Relaxed structures: Pnnm FeSe2(001) on Fm-3m Mg2Si(110)

4 cells of FeSe2(001) on 4 of Mg2Si(110), with [110] along [1-1-2]; the film is strained by +3.9% and −0.7% in the plane and −0.7% along its normal. The learned potential PET-MAD placed the film on the substrate, for up to three pairs of terminations. DFT then relaxed up to 6 Å on each side of the interface, with the rest of the substrate held and the rest of the film rigid, and the same atoms of each slab alone.

The interface (52 Fe, 80 Mg, 104 Se and 40 Si atoms), relaxed in r2SCAN+rVV10:
276
Lattice="4.4702 6.3218 0 -13.4105 6.3218 0 0 0 57.6" pbc="T T F"
Si -2.237 3.16 7.065
Si 2.233 3.16 7.065
Si -6.707 9.482 7.065
Si -2.237 9.482 7.065
Mg -0.001 1.705 7.179
Mg -8.941 4.61 7.185
Mg -4.471 4.61 7.185
Mg -0.001 4.61 7.185
Mg -8.941 8.026 7.179
Mg -4.471 8.026 7.179
Mg -0.001 8.026 7.179
Mg -8.941 10.932 7.185
Si 0.001 0.001 9.281
Mg -2.234 1.607 9.302
Mg -6.704 4.716 9.303
Mg -2.233 4.716 9.303
Mg 2.237 4.716 9.303
Si -8.939 6.322 9.281
Si -4.469 6.322 9.281
Si 0.001 6.322 9.281
Mg -11.174 7.929 9.302
Mg -6.704 7.929 9.302
Mg -2.234 7.929 9.302
Mg -6.704 11.038 9.303
Mg 0 1.58 11.555
Si -6.705 3.161 11.555
Si -2.235 3.161 11.555
Si 2.235 3.161 11.555
Mg -8.94 4.741 11.555
Mg -4.47 4.741 11.555
Mg 0 4.741 11.555
Mg -8.94 7.902 11.555
Mg -4.47 7.902 11.555
Mg 0 7.902 11.555
Si -6.705 9.483 11.555
Mg -8.94 11.063 11.555
Si 0 0 13.79
Mg -2.235 1.58 13.79
Mg -6.705 4.741 13.79
Mg -2.235 4.741 13.79
Mg 2.235 4.741 13.79
Si -8.94 6.322 13.79
Si -4.47 6.322 13.79
Si 0 6.322 13.79
Mg -11.175 7.902 13.79
Mg -6.705 7.902 13.79
Mg -2.235 7.902 13.79
Mg -6.705 11.063 13.79
Mg 0 1.58 16.025
Si -6.705 3.161 16.025
Si -2.235 3.161 16.025
Si 2.235 3.161 16.025
Mg -8.94 4.741 16.025
Mg -4.47 4.741 16.025
Mg 0 4.741 16.025
Mg -8.94 7.902 16.025
Mg -4.47 7.902 16.025
Mg 0 7.902 16.025
Si -6.705 9.483 16.025
Mg -8.94 11.063 16.025
Si 0 0 18.26
Mg -2.235 1.58 18.26
Mg -6.705 4.741 18.26
Mg -2.235 4.741 18.26
Mg 2.235 4.741 18.26
Si -8.94 6.322 18.26
Si -4.47 6.322 18.26
Si 0 6.322 18.26
Mg -11.175 7.902 18.26
Mg -6.705 7.902 18.26
Mg -2.235 7.902 18.26
Mg -6.705 11.063 18.26
Mg 0 1.58 20.495
Si -6.705 3.161 20.495
Si -2.235 3.161 20.495
Si 2.235 3.161 20.495
Mg -8.94 4.741 20.495
Mg -4.47 4.741 20.495
Mg 0 4.741 20.495
Mg -8.94 7.902 20.495
Mg -4.47 7.902 20.495
Mg 0 7.902 20.495
Si -6.705 9.483 20.495
Mg -8.94 11.063 20.495
Mg -2.228 1.558 22.735
Mg -2.245 4.73 22.732
Mg 2.226 4.73 22.718
Mg -6.715 4.763 22.734
Si -8.934 6.333 22.691
Si 4.461 6.311 22.691
Mg -11.19 7.88 22.696
Mg -6.699 7.914 22.718
Mg -2.228 7.914 22.732
Mg -6.694 11.086 22.695
Si -4.459 6.331 22.764
Si -0.014 6.313 22.764
Mg -0.061 4.627 24.929
Mg -4.469 4.686 24.936
Mg -8.922 7.941 24.875
Mg -4.414 8.016 24.929
Mg -0.006 7.957 24.936
Si -11.195 9.419 24.897
Si -6.69 9.546 24.896
Mg -8.964 11.024 24.875
Mg 0.019 1.501 24.97
Si -2.25 3.102 24.977
Si -6.695 3.219 24.976
Mg -8.964 4.821 24.968
Mg 2.213 4.837 26.915
Mg -6.691 7.807 26.914
Si -4.422 6.345 27.046
Si -0.056 6.299 27.046
Si -8.896 6.427 27.081
Si -8.993 12.537 27.083
Mg -2.188 1.504 27.233
Mg -2.265 4.7 27.239
Mg -6.76 4.819 27.23
Mg -2.212 7.944 27.24
Mg -11.119 8.042 27.271
Mg -6.767 10.924 27.267
Se 2.346 3.817 29.219
Se -6.832 8.825 29.22
Se -0.059 5.471 29.294
Se -4.428 7.173 29.294
Se -3.3 2.446 29.354
Se -5.657 3.874 29.354
Fe -8.473 7.101 29.352
Fe -9.423 11.863 29.352
Se -10.216 5.548 29.472
Se -12.15 7.094 29.472
Fe -1.674 3.955 29.737
Fe -2.812 8.687 29.737
Fe -5.078 5.554 31.035
Fe 0.591 7.088 31.035
Se -0.551 2.702 31.148
Se -7.356 6.034 31.069
Se 2.869 6.608 31.068
Se -9.427 8.257 31.135
Fe -11.704 8.663 31.135
Se -3.935 9.94 31.148
Fe -6.193 10.301 31.135
Se -8.47 10.706 31.136
Se -2.81 5.141 31.162
Se -1.677 7.501 31.163
Se -3.497 2.332 32.83
Fe -1.686 3.927 32.822
Se -5.46 3.988 32.83
Se 0.154 5.53 32.833
Se -4.64 7.112 32.833
Fe -2.8 8.716 32.822
Se 2.093 3.936 32.861
Se -10.219 5.518 32.885
Fe 3.899 5.521 32.868
Se -12.149 7.123 32.884
Fe -8.386 7.121 32.868
Se -6.579 8.706 32.861
Fe 1.668 2.37 34.623
Se -0.639 2.789 34.623
Se -2.731 5.112 34.621
Fe -5.037 5.531 34.623
Se -7.345 5.95 34.623
Se 2.856 6.692 34.621
Fe 0.55 7.111 34.623
Se -1.757 7.531 34.623
Se -9.437 8.273 34.621
Se -3.849 9.853 34.621
Fe -6.155 10.272 34.623
Se -8.462 10.691 34.623
Se -3.516 2.361 36.396
Se 2.072 3.941 36.396
Se -5.439 3.958 36.395
Fe -1.687 3.951 36.396
Se -10.221 5.522 36.396
Se 0.148 5.539 36.395
Fe 3.9 5.531 36.396
Se -12.145 7.119 36.395
Fe -8.393 7.112 36.396
Se -4.633 7.102 36.396
Se -6.557 8.7 36.395
Fe -2.805 8.692 36.396
Fe 1.668 2.37 38.17
Se -0.639 2.789 38.17
Se -2.731 5.112 38.167
Fe -5.037 5.531 38.17
Se -7.345 5.95 38.17
Se 2.856 6.692 38.167
Fe 0.55 7.111 38.17
Se -1.757 7.531 38.17
Se -9.437 8.273 38.167
Se -3.849 9.853 38.167
Fe -6.155 10.272 38.17
Se -8.462 10.691 38.17
Se -3.516 2.361 39.943
Se 2.072 3.941 39.943
Se -5.439 3.958 39.942
Fe -1.687 3.951 39.942
Se -10.221 5.522 39.943
Se 0.148 5.539 39.942
Fe 3.9 5.531 39.942
Se -12.145 7.119 39.942
Fe -8.393 7.112 39.942
Se -4.633 7.102 39.943
Se -6.557 8.7 39.942
Fe -2.805 8.692 39.942
Fe 1.668 2.37 41.717
Se -0.639 2.789 41.717
Se -2.731 5.112 41.714
Fe -5.037 5.531 41.717
Se -7.345 5.95 41.717
Se 2.856 6.692 41.714
Fe 0.55 7.111 41.717
Se -1.757 7.531 41.717
Se -9.437 8.273 41.714
Se -3.849 9.853 41.714
Fe -6.155 10.272 41.717
Se -8.462 10.691 41.717
Se -3.516 2.361 43.489
Se 2.072 3.941 43.489
Se -5.439 3.958 43.489
Fe -1.687 3.951 43.489
Se -10.221 5.522 43.489
Se 0.148 5.539 43.489
Fe 3.9 5.531 43.489
Se -12.145 7.119 43.489
Fe -8.393 7.112 43.489
Se -4.633 7.102 43.489
Se -6.557 8.7 43.489
Fe -2.805 8.692 43.489
Fe 1.668 2.37 45.263
Se -0.639 2.789 45.264
Se -2.731 5.112 45.261
Fe -5.037 5.531 45.263
Se -7.345 5.95 45.264
Se 2.856 6.692 45.261
Fe 0.55 7.111 45.263
Se -1.757 7.531 45.264
Se -9.437 8.273 45.261
Se -3.849 9.853 45.261
Fe -6.155 10.272 45.263
Se -8.462 10.691 45.264
Se -3.518 2.358 47.04
Fe -1.686 3.949 47.025
Se 2.07 3.938 47.04
Se -5.441 3.961 47.037
Se -10.223 5.518 47.04
Se 0.147 5.541 47.037
Fe 3.902 5.529 47.025
Se -12.146 7.121 47.037
Fe -8.391 7.11 47.025
Se -4.635 7.099 47.04
Se -6.558 8.702 47.037
Fe -2.803 8.69 47.025
Fe 1.667 2.366 48.828
Se -0.607 2.761 48.753
Se -2.767 5.131 48.755
Fe -5.038 5.527 48.828
Se -7.312 5.922 48.753
Se 2.821 6.711 48.755
Fe 0.55 7.107 48.828
Se -1.724 7.503 48.753
Se -9.472 8.292 48.755
Se -3.885 9.872 48.755
Fe -6.155 10.268 48.828
Se -8.43 10.663 48.753
Fe -1.683 3.947 50.293
Fe 3.905 5.528 50.293
Fe -8.388 7.108 50.293
Fe -2.801 8.689 50.293
Se -3.452 2.455 50.593
Se -5.507 3.862 50.581
Se 2.135 4.035 50.593
Se 0.081 5.443 50.581
Se -10.158 5.616 50.593
Se -12.212 7.023 50.581
Se -4.57 7.196 50.593
Se -6.624 8.604 50.581

The strained slab of Pnnm FeSe2(001) alone (52 Fe and 104 Se atoms), relaxed in r2SCAN+rVV10:
156
Lattice="4.4702 6.3218 0 -13.4105 6.3218 0 0 0 34.56" pbc="T T F"
Se -3.47 2.435 6.589
Se -5.492 3.888 6.589
Se 2.118 4.017 6.589
Se 0.096 5.468 6.59
Se -10.176 5.597 6.59
Se -12.197 7.05 6.589
Se -4.587 7.177 6.59
Se -6.609 8.629 6.59
Fe -1.688 3.952 6.908
Fe 3.901 5.533 6.908
Fe -8.393 7.113 6.908
Fe -2.805 8.693 6.908
Fe 1.665 2.372 8.389
Fe -5.041 5.532 8.389
Fe 0.548 7.113 8.389
Fe -6.158 10.273 8.389
Se -0.614 2.792 8.467
Se -2.762 5.112 8.467
Se -7.319 5.953 8.467
Se 2.826 6.693 8.466
Se -1.73 7.533 8.467
Se -9.468 8.273 8.467
Se -3.879 9.854 8.466
Se -8.436 10.694 8.467
Se -3.519 2.354 10.179
Se 2.07 3.934 10.179
Se -5.447 3.971 10.18
Fe -1.688 3.953 10.211
Se -10.223 5.514 10.179
Fe 3.9 5.533 10.211
Se 0.141 5.552 10.18
Se -12.151 7.132 10.18
Fe -8.393 7.114 10.211
Se -4.636 7.094 10.179
Se -6.563 8.712 10.18
Fe -2.806 8.694 10.211
Fe 1.665 2.372 11.961
Se -0.642 2.792 11.961
Se -2.734 5.115 11.959
Fe -5.04 5.533 11.961
Se -7.347 5.953 11.961
Se 2.854 6.695 11.959
Fe 0.548 7.114 11.961
Se -1.76 7.533 11.961
Se -9.439 8.275 11.959
Se -3.852 9.856 11.959
Fe -6.158 10.275 11.961
Se -8.465 10.694 11.961
Se -3.518 2.364 13.734
Se 2.069 3.944 13.734
Se -5.442 3.961 13.733
Fe -1.69 3.953 13.733
Se -10.224 5.524 13.734
Se 0.146 5.542 13.733
Fe 3.897 5.534 13.733
Se -12.148 7.122 13.733
Fe -8.395 7.114 13.733
Se -4.636 7.105 13.734
Se -6.56 8.702 13.733
Fe -2.808 8.695 13.733
Fe 1.665 2.372 15.508
Se -0.642 2.792 15.508
Se -2.734 5.115 15.505
Fe -5.04 5.533 15.508
Se -7.347 5.953 15.508
Se 2.854 6.695 15.505
Fe 0.548 7.114 15.508
Se -1.76 7.533 15.508
Se -9.439 8.275 15.505
Se -3.852 9.856 15.505
Fe -6.158 10.275 15.508
Se -8.465 10.694 15.508
Se -3.518 2.364 17.281
Se 2.069 3.944 17.281
Se -5.442 3.961 17.28
Fe -1.69 3.953 17.28
Se -10.224 5.524 17.281
Se 0.146 5.542 17.28
Fe 3.897 5.534 17.28
Se -12.148 7.122 17.28
Fe -8.395 7.114 17.28
Se -4.636 7.105 17.281
Se -6.56 8.702 17.28
Fe -2.808 8.695 17.28
Fe 1.665 2.372 19.055
Se -0.642 2.792 19.055
Se -2.734 5.115 19.052
Fe -5.04 5.533 19.055
Se -7.347 5.953 19.055
Se 2.854 6.695 19.052
Fe 0.548 7.114 19.055
Se -1.76 7.533 19.055
Se -9.439 8.275 19.052
Se -3.852 9.856 19.052
Fe -6.158 10.275 19.055
Se -8.465 10.694 19.055
Se -3.518 2.364 20.827
Se 2.069 3.944 20.827
Se -5.442 3.961 20.827
Fe -1.69 3.953 20.827
Se -10.224 5.524 20.827
Se 0.146 5.542 20.827
Fe 3.897 5.534 20.827
Se -12.148 7.122 20.827
Fe -8.395 7.114 20.827
Se -4.636 7.105 20.827
Se -6.56 8.702 20.827
Fe -2.808 8.695 20.827
Fe 1.665 2.372 22.601
Se -0.642 2.792 22.601
Se -2.734 5.115 22.599
Fe -5.04 5.533 22.601
Se -7.347 5.953 22.601
Se 2.854 6.695 22.599
Fe 0.548 7.114 22.601
Se -1.76 7.533 22.601
Se -9.439 8.275 22.599
Se -3.852 9.856 22.599
Fe -6.158 10.275 22.601
Se -8.465 10.694 22.601
Se -3.521 2.36 24.378
Se 2.067 3.941 24.378
Se -5.444 3.963 24.375
Fe -1.688 3.952 24.363
Se -10.226 5.521 24.378
Se 0.144 5.544 24.375
Fe 3.899 5.532 24.363
Se -12.149 7.124 24.375
Fe -8.394 7.113 24.363
Se -4.638 7.102 24.378
Se -6.561 8.704 24.375
Fe -2.806 8.693 24.363
Se -0.609 2.764 26.091
Se -2.77 5.133 26.093
Se -7.315 5.925 26.091
Se 2.818 6.714 26.093
Se -1.727 7.505 26.091
Se -9.475 8.294 26.093
Se -3.888 9.875 26.093
Se -8.432 10.666 26.091
Fe 1.665 2.369 26.166
Fe -5.041 5.53 26.166
Fe 0.547 7.11 26.166
Fe -6.158 10.271 26.166
Fe -1.686 3.95 27.631
Fe 3.902 5.53 27.631
Fe -8.391 7.111 27.631
Fe -2.803 8.691 27.631
Se -3.455 2.458 27.93
Se -5.509 3.865 27.919
Se 2.133 4.038 27.93
Se 0.078 5.445 27.919
Se -10.16 5.618 27.93
Se -12.215 7.026 27.919
Se -4.573 7.199 27.93
Se -6.627 8.606 27.919
